Relaxed surfaces of Sc5O7 (C2/m)

Miller indices refer to the conventional cell with roughly a = 10.2 Å, b = 3.0 Å, c = 9.1 Å, beta = 105.4°. A slab's termination, or an adsorbate's site, needn't be the most stable one. Unless it was free, the lattice is the bulk crystal's, which may come from another functional.

A (001) slab (14 O and 10 Sc atoms), relaxed in r2SCAN with the first 10 atoms held:
24
Lattice="2.9997 0 0 -1.4998 5.054 0 0 0 30.9413" pbc="T T F"
O 0 3.591 12.547
Sc 0 0 13.003
O 1.5 1.463 13.46
Sc 0 2.606 14.638
O 1.5 4.093 14.843
O 1.5 1.566 16.098
Sc 0 0.105 16.609
O 0 3.858 17.327
Sc 1.5 2.558 18.046
O 0 1.096 18.557
O 1.5 3.804 7.61
Sc 0 2.609 8.075
O 1.5 1.206 8.634
Sc 1.5 4.956 9.346
O 0 3.503 9.939
O 0 0.96 11.154
Sc 1.5 2.444 11.389
Sc 1.5 0.056 19.879
O 1.5 3.596 19.86
O 0 1.119 21.157
Sc 1.5 2.6 21.72
O 0 3.971 22.347
Sc 0 0.259 23.026
O 1.5 1.481 23.479

A (101) slab (28 O and 20 Sc atoms), relaxed in r2SCAN:
48
Lattice="2.9997 0 0 0 15.1994 0 0 0 25.9409" pbc="T T F"
O 0 9.752 7.675
O 1.5 12.886 7.69
O 1.5 0.517 8.176
O 1.5 3.462 8.378
Sc 1.5 10.952 8.352
Sc 0 1.876 8.521
Sc 0 13.879 8.579
Sc 0 4.914 8.853
O 1.5 6.524 8.922
Sc 0 8.194 8.973
O 0 11.919 9.748
O 1.5 9.316 9.77
O 1.5 14.192 10.342
O 0 1.845 10.538
O 0 4.652 10.876
O 0 7.592 11.323
Sc 1.5 12.218 11.285
Sc 1.5 6.123 11.456
Sc 0 15.147 11.508
Sc 1.5 2.906 11.634
Sc 1.5 9.068 11.747
O 0 10.586 12.092
O 0 13.288 12.476
O 1.5 0.918 12.727
O 0 3.238 13.214
O 1.5 6.067 13.465
O 1.5 8.77 13.849
Sc 0 10.287 14.194
Sc 0 1.25 14.307
Sc 1.5 4.209 14.433
Sc 0 13.233 14.485
O 1.5 11.764 14.618
Sc 0 7.137 14.656
O 1.5 14.703 15.065
O 1.5 2.312 15.403
O 0 5.164 15.599
O 1.5 7.436 16.193
O 0 10.04 16.17
Sc 1.5 11.162 16.968
O 0 12.832 17.019
Sc 1.5 14.442 17.088
Sc 1.5 2.28 17.42
Sc 1.5 5.477 17.362
O 0 0.694 17.563
Sc 0 8.404 17.589
O 0 3.64 17.765
O 0 6.47 18.251
O 1.5 9.603 18.266

A (31-1) slab (35 O and 25 Sc atoms), relaxed in r2SCAN:
60
Lattice="6.7667 0 0 2.9859 8.6723 0 0 0 25.3866" pbc="T T F"
O 4.068 1.972 7.374
Sc 2.033 1.965 7.883
O 6.887 3.278 8.039
O 6.939 0.638 8.088
Sc 4.825 3.745 8.066
Sc 4.816 0.26 8.214
O 2.742 4.202 8.178
Sc 7.659 5.166 8.44
O 5.71 8.597 8.436
O 5.48 5.705 8.523
O 8.566 7.04 8.748
Sc 3.932 7.514 8.819
Sc 6.675 1.954 9.859
O 2.033 2.157 9.85
O 4.907 3.413 10.125
O 4.893 0.762 10.213
Sc 2.853 3.997 10.294
O 7.656 4.771 10.435
Sc 2.821 0.353 10.509
Sc 5.648 5.441 10.644
O 3.702 8.544 10.646
O 3.567 5.933 10.793
Sc 8.621 7.364 11.04
O 6.501 7.224 11.204
O 6.804 2.3 11.934
Sc 4.692 2.107 12.091
O 2.951 3.585 12.4
Sc 7.614 4.113 12.473
O 2.88 0.953 12.566
Sc 0.783 0.504 12.693
O 5.659 4.84 12.693
O 5.453 0.055 12.82
Sc 3.704 5.567 12.914
O 8.368 6.095 12.987
Sc 6.626 7.574 13.296
O 4.514 7.38 13.453
O 4.818 2.456 14.183
Sc 2.697 2.317 14.347
O 7.752 3.747 14.594
O 0.85 1.136 14.74
Sc 5.671 4.239 14.743
Sc 5.512 0.655 14.878
O 3.662 4.909 14.952
Sc 8.466 5.683 15.093
O 3.439 0.246 15.174
O 6.411 6.267 15.261
O 9.285 7.524 15.536
Sc 4.644 7.726 15.528
Sc 7.386 2.167 16.568
O 2.753 2.64 16.639
O 5.838 3.975 16.864
Sc 3.659 4.515 16.946
O 5.609 1.084 16.95
Sc 3.516 0.748 17.173
O 8.576 5.478 17.209
O 1.393 0.37 17.299
Sc 6.493 5.935 17.32
O 4.431 6.402 17.347
Sc 9.285 7.716 17.503
O 7.251 7.708 18.013

A (20-3) slab (56 O and 40 Sc atoms), relaxed in r2SCAN:
96
Lattice="5.9993 0 0 1.4998 15.4231 0 0 0 26.2353" pbc="T T F"
O 4.501 1.95 7.811
O 1.493 14.325 7.836
O 4.508 14.332 7.826
O 3.02 11.297 8.036
O 5.99 11.283 8.023
O 5.977 8.344 8.452
O 3.009 8.351 8.454
Sc 3.032 0.806 8.615
Sc 5.968 0.802 8.622
Sc 3.006 13.321 8.624
Sc 5.995 13.286 8.606
O 2.997 5.416 8.818
O 5.995 5.415 8.821
Sc 4.504 10.174 8.783
Sc 1.51 10.27 8.818
Sc 1.495 7.038 8.85
Sc 4.495 6.962 8.873
Sc 4.499 3.635 8.952
Sc 1.499 3.95 9.254
O 2.974 2.643 9.808
O 6.023 2.642 9.811
O 3 15.328 9.986
O 6 15.332 10.007
O 1.499 12.475 10.06
O 4.504 12.547 10.095
O 3.005 10.018 10.53
O 5.997 10.018 10.528
O 1.499 7.176 10.881
O 4.497 7.172 10.892
O 1.499 4.389 11.367
O 4.498 4.393 11.399
Sc 3.004 12.002 11.438
Sc 5.999 12.005 11.44
Sc 4.497 15.263 11.638
Sc 1.5 9.107 11.745
Sc 4.5 9.11 11.745
Sc 1.503 15.281 11.663
Sc 3.009 5.945 11.845
Sc 5.987 5.946 11.845
Sc 3.011 2.887 11.857
Sc 5.987 2.893 11.858
O 1.5 1.44 12.182
O 4.498 1.44 12.172
O 2.996 13.864 12.312
O 6.004 13.864 12.315
O 4.501 11.046 12.71
O 1.501 11.057 12.72
O 2.999 8.49 13.118
O 6 8.486 13.117
O 1.498 5.919 13.515
O 4.498 5.93 13.525
O 2.995 3.112 13.92
O 6.003 3.112 13.923
O 3.001 0.113 14.064
O 5.999 0.113 14.053
Sc 3.012 11.03 14.39
Sc 5.99 11.031 14.391
Sc 3.012 14.083 14.378
Sc 5.988 14.089 14.378
Sc 1.5 7.869 14.49
Sc 4.499 7.866 14.49
Sc 1.497 1.695 14.572
Sc 4.502 1.713 14.598
Sc 3 4.971 14.796
Sc 5.995 4.974 14.797
O 4.501 12.583 14.837
O 1.501 12.587 14.868
O 4.502 9.804 15.343
O 1.501 9.8 15.355
O 3.002 6.958 15.707
O 5.994 6.958 15.705
O 4.495 4.429 16.14
O 2.999 1.644 16.228
O 5.999 1.648 16.25
O 1.5 4.501 16.175
O 2.976 14.334 16.424
O 6.025 14.333 16.427
Sc 1.501 13.026 16.981
Sc 4.5 13.342 17.283
Sc 1.49 6.706 17.417
Sc 1.505 9.938 17.385
Sc 4.504 10.014 17.362
O 3.004 11.561 17.414
O 6.002 11.56 17.417
Sc 4.495 6.802 17.453
Sc 4.468 0.747 17.62
Sc 1.531 0.751 17.614
Sc 3.004 3.69 17.629
Sc 5.993 3.655 17.611
O 3.022 8.632 17.783
O 5.99 8.625 17.782
O 3.009 5.693 18.212
O 5.979 5.679 18.2
O 4.491 2.645 18.409
O 1.506 2.651 18.399
O 4.498 15.026 18.425
